Relaxed structures: Pm-3m TaIr3(110) on R-3m Bi2Te3(0001)

4 cells of TaIr3(110) on 5 of Bi2Te3(0001), with [001] along [10-10]; the film is strained by −0.1% and −2.1% in the plane and +0.9% along its normal. The learned potential PET-MAD placed the film on the substrate, for up to three pairs of terminations. DFT then relaxed up to 6 Å on each side of the interface, with the rest of the substrate held and the rest of the film rigid, and the same atoms of each slab alone.

The interface (30 Bi, 60 Ir, 20 Ta and 45 Te atoms), relaxed in r2SCAN+rVV10:
155
Lattice="0 7.6092 0 -10.983 -3.8046 0 0 0 56" pbc="T T F"
Te -10.976 -3.8 6.5
Te -8.779 0.005 6.5
Te -4.386 0.005 6.5
Te -6.583 3.81 6.5
Te -2.189 3.81 6.5
Bi -8.78 -2.531 8.207
Bi -10.976 1.273 8.207
Bi -6.583 1.273 8.207
Bi -2.19 1.273 8.207
Bi -4.386 5.078 8.207
Te -10.979 -1.264 10.272
Te -6.586 -1.264 10.272
Te -8.783 2.54 10.272
Te -4.39 2.54 10.272
Te -2.193 6.345 10.272
Bi -8.786 0 12.308
Bi -4.393 0 12.308
Bi 0 0 12.308
Bi -6.59 3.805 12.308
Bi -2.197 3.805 12.308
Te -8.786 -2.536 14.027
Te -6.59 1.268 14.027
Te -2.197 1.268 14.027
Te -4.393 5.073 14.027
Te 0 5.073 14.027
Te -6.59 -1.268 17.039
Te -8.786 2.536 17.039
Te -4.393 2.536 17.039
Te 0 2.536 17.039
Te -2.197 6.341 17.039
Bi -8.786 0 18.759
Bi -4.393 0 18.759
Bi 0 0 18.759
Bi -6.59 3.805 18.759
Bi -2.197 3.805 18.759
Te -8.786 -2.536 20.797
Te -6.59 1.268 20.797
Te -2.197 1.268 20.797
Te -4.393 5.073 20.797
Te 0 5.073 20.797
Bi -6.59 -1.268 22.835
Bi -8.786 2.536 22.835
Bi -4.393 2.536 22.835
Bi 0 2.536 22.835
Bi -2.197 6.341 22.835
Te -8.786 0 24.554
Te -4.393 0 24.554
Te 0 0 24.554
Te -6.59 3.805 24.554
Te -2.197 3.805 24.554
Te -8.786 -2.536 27.567
Te -6.59 1.268 27.567
Te -2.197 1.268 27.567
Te -4.393 5.073 27.567
Te 0 5.073 27.567
Bi -6.59 -1.268 29.286
Bi -8.786 2.536 29.286
Bi -4.393 2.536 29.286
Bi 0 2.536 29.286
Bi -2.197 6.341 29.286
Te -4.419 -0.096 31.272
Te -8.79 0.064 31.338
Te -6.575 3.712 31.254
Te -2.191 3.865 31.342
Te -0.006 7.491 31.439
Bi -8.643 -2.447 32.724
Bi -2.351 1.346 32.732
Bi -5.503 1.96 34.737
Bi -5.525 5.205 34.739
Bi -0.012 5.187 34.819
Te -0.004 2.068 34.946
Te -2.801 -0.261 35.765
Te -8.044 -0.198 35.757
Te -8.341 3.532 35.787
Te -2.85 3.605 35.775
Ir -6.864 -2.15 37.206
Ir -9.644 -2.127 37.225
Ir -9.646 1.637 37.213
Ir -6.86 1.696 37.21
Ir -4.157 1.669 37.207
Ir -1.376 1.674 37.216
Ir -4.159 5.474 37.214
Ir -1.37 5.471 37.21
Ta -8.263 -0.238 38.625
Ir -5.517 -0.23 38.578
Ta -2.765 -0.231 38.635
Ta -8.248 3.572 38.64
Ir -5.501 3.575 38.59
Ta -2.764 3.569 38.627
Ir -0.025 3.569 38.601
Ir -0.014 7.365 38.589
Ir -9.627 -2.141 39.975
Ir -6.881 -2.132 39.986
Ir -9.63 1.663 39.987
Ir -6.885 1.671 39.98
Ir -4.142 1.662 39.984
Ir -1.395 1.667 39.974
Ir -4.136 5.472 39.981
Ir -1.392 5.477 39.986
Ta -5.511 -0.234 41.316
Ta -5.512 3.57 41.315
Ta -0.019 3.568 41.32
Ta -0.02 7.374 41.318
Ir -8.255 -0.235 41.358
Ir -2.767 -0.234 41.363
Ir -8.256 3.57 41.359
Ir -2.766 3.57 41.356
Ir -9.63 -2.138 42.74
Ir -6.885 -2.137 42.738
Ir -9.63 1.667 42.74
Ir -6.885 1.668 42.738
Ir -4.138 1.667 42.74
Ir -1.393 1.668 42.738
Ir -4.138 5.471 42.74
Ir -1.393 5.472 42.738
Ta -8.257 -0.235 44.125
Ir -5.512 -0.233 44.125
Ta -2.766 -0.235 44.125
Ta -8.257 3.57 44.125
Ir -5.512 3.571 44.125
Ta -2.766 3.57 44.125
Ir -0.021 3.571 44.125
Ir -0.021 7.376 44.125
Ir -9.628 -2.138 45.513
Ir -6.887 -2.138 45.512
Ir -9.628 1.667 45.513
Ir -6.887 1.667 45.512
Ir -4.136 1.667 45.513
Ir -1.396 1.667 45.512
Ir -4.136 5.471 45.513
Ir -1.396 5.471 45.512
Ir -8.256 -0.234 46.912
Ta -5.512 -0.235 46.911
Ir -2.764 -0.234 46.912
Ir -8.256 3.571 46.912
Ta -5.512 3.569 46.911
Ir -2.764 3.571 46.912
Ta -0.021 3.569 46.911
Ta -0.021 7.374 46.911
Ir -9.611 -2.139 48.335
Ir -6.902 -2.138 48.342
Ir -9.611 1.666 48.335
Ir -6.902 1.667 48.342
Ir -4.12 1.666 48.335
Ir -1.411 1.667 48.342
Ir -4.12 5.471 48.335
Ir -1.411 5.471 48.342
Ta -8.258 -0.236 49.531
Ta -2.766 -0.236 49.531
Ta -8.258 3.568 49.531
Ta -2.766 3.568 49.531
Ir -5.508 -0.235 49.553
Ir -5.508 3.569 49.553
Ir -0.016 3.569 49.553
Ir -0.016 7.374 49.553

The strained slab of Pm-3m TaIr3(110) alone (60 Ir and 20 Ta atoms), relaxed in r2SCAN+rVV10:
80
Lattice="0 7.6092 0 -10.983 -3.8046 0 0 0 25.6" pbc="T T F"
Ir -9.616 -2.143 6.683
Ir -6.924 -2.136 6.683
Ir -9.616 1.662 6.683
Ir -6.924 1.669 6.683
Ir -4.124 1.662 6.683
Ir -1.432 1.669 6.683
Ir -4.124 5.466 6.683
Ir -1.432 5.473 6.683
Ta -8.27 -0.237 7.898
Ta -2.778 -0.237 7.898
Ta -8.27 3.567 7.898
Ta -2.778 3.567 7.898
Ir -5.524 -0.237 7.983
Ir -5.524 3.567 7.983
Ir -0.033 3.567 7.983
Ir -0.033 7.372 7.983
Ir -9.646 -2.134 9.364
Ir -6.893 -2.145 9.364
Ir -9.646 1.671 9.364
Ir -6.893 1.659 9.364
Ir -4.155 1.671 9.364
Ir -1.402 1.659 9.364
Ir -4.155 5.475 9.364
Ir -1.402 5.464 9.364
Ir -8.27 -0.237 10.733
Ta -5.524 -0.237 10.71
Ir -2.779 -0.237 10.733
Ir -8.27 3.567 10.733
Ta -5.524 3.568 10.71
Ir -2.779 3.567 10.733
Ta -0.033 3.568 10.71
Ta -0.033 7.372 10.71
Ir -9.643 -2.14 12.101
Ir -6.897 -2.139 12.1
Ir -9.643 1.665 12.101
Ir -6.897 1.665 12.1
Ir -4.151 1.664 12.101
Ir -1.406 1.665 12.1
Ir -4.151 5.469 12.101
Ir -1.406 5.47 12.1
Ta -8.27 -0.237 13.487
Ir -5.525 -0.235 13.487
Ta -2.779 -0.237 13.487
Ta -8.27 3.567 13.487
Ir -5.525 3.569 13.487
Ta -2.779 3.567 13.487
Ir -0.033 3.569 13.487
Ir -0.033 7.374 13.487
Ir -9.641 -2.14 14.875
Ir -6.9 -2.14 14.874
Ir -9.641 1.664 14.875
Ir -6.9 1.665 14.874
Ir -4.149 1.664 14.875
Ir -1.408 1.665 14.874
Ir -4.149 5.469 14.875
Ir -1.408 5.469 14.874
Ir -8.269 -0.236 16.274
Ta -5.525 -0.238 16.273
Ir -2.777 -0.236 16.274
Ir -8.269 3.569 16.274
Ta -5.525 3.567 16.273
Ir -2.777 3.569 16.274
Ta -0.033 3.567 16.273
Ta -0.033 7.372 16.273
Ir -9.624 -2.141 17.697
Ir -6.915 -2.14 17.704
Ir -9.624 1.664 17.697
Ir -6.915 1.664 17.704
Ir -4.133 1.664 17.697
Ir -1.423 1.665 17.704
Ir -4.133 5.468 17.697
Ir -1.423 5.469 17.704
Ta -8.27 -0.239 18.893
Ir -5.521 -0.238 18.915
Ta -2.779 -0.239 18.893
Ta -8.27 3.566 18.893
Ir -5.521 3.567 18.915
Ta -2.779 3.566 18.893
Ir -0.029 3.567 18.915
Ir -0.029 7.371 18.915

The interface (30 Bi, 60 Ir, 20 Ta and 45 Te atoms), relaxed in r2SCAN+rVV10:
155
Lattice="0 7.6092 0 -10.983 -3.8046 0 0 0 57.6" pbc="T T F"
Te -10.976 -3.8 7.257
Te -8.779 0.005 7.257
Te -4.386 0.005 7.257
Te -6.583 3.81 7.257
Te -2.189 3.81 7.257
Bi -8.78 -2.531 8.964
Bi -10.976 1.273 8.964
Bi -6.583 1.273 8.964
Bi -2.19 1.273 8.964
Bi -4.386 5.078 8.964
Te -10.979 -1.264 11.028
Te -6.586 -1.264 11.028
Te -8.783 2.54 11.028
Te -4.39 2.54 11.028
Te -2.193 6.345 11.028
Bi -8.786 0 13.064
Bi -4.393 0 13.064
Bi 0 0 13.064
Bi -6.59 3.805 13.064
Bi -2.197 3.805 13.064
Te -8.786 -2.536 14.783
Te -6.59 1.268 14.783
Te -2.197 1.268 14.783
Te -4.393 5.073 14.783
Te 0 5.073 14.783
Te -6.59 -1.268 17.796
Te -8.786 2.536 17.796
Te -4.393 2.536 17.796
Te 0 2.536 17.796
Te -2.197 6.341 17.796
Bi -8.786 0 19.515
Bi -4.393 0 19.515
Bi 0 0 19.515
Bi -6.59 3.805 19.515
Bi -2.197 3.805 19.515
Te -8.786 -2.536 21.553
Te -6.59 1.268 21.553
Te -2.197 1.268 21.553
Te -4.393 5.073 21.553
Te 0 5.073 21.553
Bi -6.59 -1.268 23.591
Bi -8.786 2.536 23.591
Bi -4.393 2.536 23.591
Bi 0 2.536 23.591
Bi -2.197 6.341 23.591
Te -8.786 0 25.311
Te -4.393 0 25.311
Te 0 0 25.311
Te -6.59 3.805 25.311
Te -2.197 3.805 25.311
Te -8.786 -2.536 28.323
Te -6.59 1.268 28.323
Te -2.197 1.268 28.323
Te -4.393 5.073 28.323
Te 0 5.073 28.323
Bi -6.59 -1.268 30.042
Bi -8.786 2.536 30.042
Bi -4.393 2.536 30.042
Bi 0 2.536 30.042
Bi -2.197 6.341 30.042
Te -6.632 3.764 31.834
Te -8.729 0.016 32.136
Te -2.197 3.804 32.134
Te -4.429 0.004 32.181
Te -10.979 3.709 32.159
Bi -2.147 1.34 33.653
Bi -8.721 -2.34 33.805
Bi -5.214 4.251 34.386
Bi -6.06 1.41 34.805
Te -10.793 -1.205 35.697
Bi -0.868 6.436 36.203
Te -7.246 -1.263 36.403
Te -3.846 -1.066 36.419
Te -8.58 2.619 36.367
Te -3.339 2.709 36.487
Ta -10.595 -2.907 38.046
Ir -7.837 0.742 38.019
Ir -2.376 0.753 38.01
Ta -5.148 0.872 38.05
Ir -2.352 4.583 38.04
Ta -10.568 0.639 38.059
Ir -7.895 4.514 38.059
Ta -5.183 4.548 38.065
Ir -0.95 6.477 39.33
Ir -9.216 -1.138 39.41
Ir -6.487 -1.147 39.428
Ir -3.748 -1.136 39.394
Ir -9.234 2.653 39.435
Ir -6.476 2.66 39.381
Ir -3.719 2.673 39.441
Ir -1.003 2.66 39.381
Ir -10.604 -3.047 40.783
Ta -2.36 0.744 40.798
Ir -10.614 0.757 40.777
Ta -7.86 0.765 40.806
Ir -5.111 0.762 40.781
Ta -7.854 4.557 40.811
Ir -5.107 4.565 40.774
Ta -2.354 4.589 40.806
Ir -9.24 -1.142 42.185
Ir -6.483 -1.142 42.186
Ir -3.742 -1.143 42.164
Ir -9.241 2.659 42.181
Ir -6.479 2.662 42.188
Ir -3.742 2.664 42.174
Ir -0.995 2.662 42.179
Ir -0.992 6.467 42.165
Ta -10.608 -3.045 43.565
Ta -10.608 0.76 43.565
Ir -7.863 0.761 43.565
Ta -5.116 0.76 43.565
Ir -2.371 0.761 43.565
Ir -7.863 4.566 43.565
Ta -5.116 4.564 43.565
Ir -2.371 4.566 43.565
Ir -9.235 -1.143 44.952
Ir -6.489 -1.142 44.951
Ir -3.743 -1.143 44.952
Ir -9.235 2.661 44.952
Ir -6.489 2.662 44.951
Ir -3.743 2.661 44.952
Ir -0.998 2.662 44.951
Ir -0.998 6.467 44.951
Ir -10.607 -3.044 46.33
Ir -10.607 0.761 46.33
Ir -5.116 0.761 46.33
Ir -5.116 4.566 46.33
Ta -7.863 0.76 46.35
Ta -2.371 0.76 46.35
Ta -7.863 4.565 46.35
Ta -2.371 4.565 46.35
Ir -9.234 -1.143 47.702
Ir -6.487 -1.144 47.7
Ir -3.742 -1.143 47.702
Ir -9.234 2.662 47.702
Ir -6.487 2.66 47.7
Ir -3.742 2.662 47.702
Ir -0.995 2.66 47.7
Ir -0.995 6.465 47.7
Ir -7.859 0.76 49.064
Ir -2.367 0.76 49.064
Ir -7.859 4.565 49.064
Ir -2.367 4.565 49.064
Ta -10.606 -3.044 49.172
Ta -10.606 0.76 49.172
Ta -5.115 0.76 49.172
Ta -5.115 4.565 49.172
Ir -9.244 -1.144 50.366
Ir -6.469 -1.142 50.367
Ir -3.753 -1.144 50.366
Ir -9.244 2.66 50.366
Ir -6.469 2.662 50.367
Ir -3.753 2.66 50.366
Ir -0.978 2.662 50.367
Ir -0.978 6.467 50.367

The strained slab of Pm-3m TaIr3(110) alone (60 Ir and 20 Ta atoms), relaxed in r2SCAN+rVV10:
80
Lattice="0 7.6092 0 -10.983 -3.8046 0 0 0 25.6" pbc="T T F"
Ta -10.654 -3.058 6.733
Ta -10.654 0.747 6.733
Ir -7.908 0.747 6.674
Ta -5.163 0.747 6.733
Ir -2.417 0.747 6.674
Ir -7.908 4.551 6.674
Ta -5.163 4.551 6.733
Ir -2.417 4.551 6.674
Ir -9.287 -1.156 7.866
Ir -6.531 -1.155 7.866
Ir -3.795 -1.156 7.866
Ir -9.287 2.648 7.866
Ir -6.531 2.65 7.866
Ir -3.795 2.648 7.866
Ir -1.039 2.65 7.866
Ir -1.039 6.455 7.866
Ir -10.654 -3.058 9.31
Ir -10.655 0.747 9.31
Ir -5.163 0.747 9.31
Ir -5.163 4.552 9.31
Ta -7.909 0.747 9.351
Ta -2.417 0.747 9.351
Ta -7.909 4.551 9.351
Ta -2.417 4.551 9.351
Ir -9.286 -1.155 10.722
Ir -6.531 -1.156 10.722
Ir -3.795 -1.155 10.722
Ir -9.286 2.65 10.722
Ir -6.531 2.649 10.722
Ir -3.795 2.65 10.722
Ir -1.04 2.649 10.722
Ir -1.04 6.453 10.722
Ta -10.654 -3.058 12.114
Ta -10.654 0.746 12.114
Ir -7.909 0.748 12.114
Ta -5.163 0.746 12.114
Ir -2.417 0.748 12.114
Ir -7.909 4.553 12.114
Ta -5.163 4.551 12.114
Ir -2.417 4.552 12.114
Ir -9.281 -1.157 13.501
Ir -6.536 -1.156 13.5
Ir -3.789 -1.157 13.501
Ir -9.281 2.648 13.501
Ir -6.536 2.649 13.5
Ir -3.789 2.648 13.501
Ir -1.044 2.649 13.5
Ir -1.044 6.453 13.5
Ir -10.654 -3.057 14.879
Ir -10.654 0.747 14.879
Ta -7.909 0.747 14.899
Ir -5.162 0.747 14.879
Ta -2.417 0.747 14.899
Ta -7.909 4.552 14.899
Ir -5.162 4.552 14.879
Ta -2.417 4.552 14.899
Ir -6.533 -1.158 16.249
Ir -6.533 2.647 16.249
Ir -1.042 2.647 16.249
Ir -1.042 6.451 16.249
Ir -9.28 -1.156 16.25
Ir -3.789 -1.156 16.25
Ir -9.28 2.648 16.25
Ir -3.789 2.648 16.25
Ir -7.905 0.747 17.613
Ir -2.413 0.747 17.613
Ir -7.905 4.551 17.613
Ir -2.413 4.551 17.613
Ta -10.652 -3.058 17.721
Ta -10.652 0.747 17.721
Ta -5.161 0.747 17.721
Ta -5.161 4.552 17.721
Ir -9.29 -1.158 18.915
Ir -6.516 -1.156 18.916
Ir -3.799 -1.158 18.915
Ir -9.29 2.647 18.915
Ir -6.516 2.649 18.916
Ir -3.799 2.647 18.915
Ir -1.024 2.649 18.916
Ir -1.024 6.454 18.916
